Relaxed point defects in Rh2AlGa (Fm-3m)

Each is one defect in a periodic cell, named by the atoms that it adds and removes. Nearby atoms may have rearranged, and its site needn't be the most stable one. Unless it was free, the lattice is the bulk crystal's, which may come from another functional.

One Ga vacancy (Al16Ga15Rh32), relaxed in r2SCAN:
63
Lattice="-5.9771 5.9771 -5.9771 5.9771 5.9771 -5.9771 5.9771 -5.9771 -5.9771" pbc="T T T"
Rh 4.481 4.481 -16.431
Rh 7.473 1.5 -13.45
Rh 4.481 4.481 -13.454
Rh 7.473 4.477 -13.45
Rh 1.5 7.473 -13.45
Rh 4.477 7.473 -13.45
Ga 2.989 0.009 -11.945
Ga 0.009 2.989 -11.945
Al 2.989 2.989 -11.881
Ga 5.968 2.989 -11.945
Ga 2.989 5.968 -11.945
Rh 7.473 -1.496 -10.454
Rh 1.485 1.485 -10.469
Rh 4.492 1.485 -10.469
Rh 7.477 1.496 -10.458
Rh 10.454 1.496 -10.458
Rh 1.485 4.492 -10.469
Rh 4.492 4.492 -10.469
Rh -1.496 7.473 -10.454
Rh 1.496 7.477 -10.458
Rh 1.496 10.454 -10.458
Ga 0.009 0.009 -8.966
Ga 5.968 0.009 -8.966
Al 8.966 0 -8.966
Al 2.989 0.073 -8.966
Al 0.073 2.989 -8.966
Al 5.904 2.989 -8.966
Al 2.989 5.904 -8.966
Ga 0.009 5.968 -8.966
Ga 5.968 5.968 -8.966
Al 0 8.966 -8.966
Rh 4.481 -4.477 -7.473
Rh 4.481 -1.5 -7.473
Rh 7.473 -1.496 -7.477
Rh 1.485 1.485 -7.462
Rh 4.492 1.485 -7.462
Rh -4.477 4.481 -7.473
Rh -1.5 4.481 -7.473
Rh 1.485 4.492 -7.462
Rh 4.492 4.492 -7.462
Rh -1.496 7.473 -7.477
Al 2.989 2.989 -6.05
Al 2.989 -2.989 -5.977
Al 0 0 -5.977
Ga 2.989 0.009 -5.986
Al 5.977 0 -5.977
Al -2.989 2.989 -5.977
Ga 0.009 2.989 -5.986
Ga 5.968 2.989 -5.986
Al 0 5.977 -5.977
Ga 2.989 5.968 -5.986
Rh 1.5 -1.496 -4.481
Rh 4.477 -1.496 -4.481
Rh -1.496 1.5 -4.481
Rh 1.496 1.496 -4.477
Rh -1.496 4.477 -4.481
Ga 2.989 -2.989 -2.989
Al 2.989 0 -2.989
Ga -2.989 2.989 -2.989
Al 0 2.989 -2.989
Ga 2.989 2.989 -2.989
Rh 1.496 1.496 -1.5
Al 0 0 0
